Relaxed surfaces of PbSe4 (P212121)

Miller indices refer to the conventional cell with roughly a = 4.8 Å, b = 4.2 Å, c = 28.8 Å. A slab's termination, or an adsorbate's site, needn't be the most stable one. Unless it was free, the lattice is the bulk crystal's, which may come from another functional.

A (001) slab (4 Pb and 16 Se atoms), relaxed in r2SCAN+rVV10:
20
Lattice="4.1783 0 0 0 4.7792 0 0 0 41.0101" pbc="T T F"
Se 4.146 0.807 7.191
Se 2.687 2.414 8.09
Se 4.169 4.052 8.982
Se 4.17 2.48 11.948
Pb 2.1 4.537 11.852
Se 2.101 0.091 14.653
Pb 4.171 2.149 14.749
Se 2.101 1.712 17.597
Se 3.587 0.07 18.472
Se 2.105 3.256 19.401
Se 0.016 1.523 21.609
Se 1.498 4.709 22.539
Se 0.012 3.068 23.413
Pb 2.082 2.63 26.261
Se 0.012 4.689 26.357
Se 2.081 2.299 29.062
Pb 0.011 0.242 29.159
Se 2.08 0.728 32.028
Se 0.598 2.365 32.92
Se 2.057 3.972 33.819
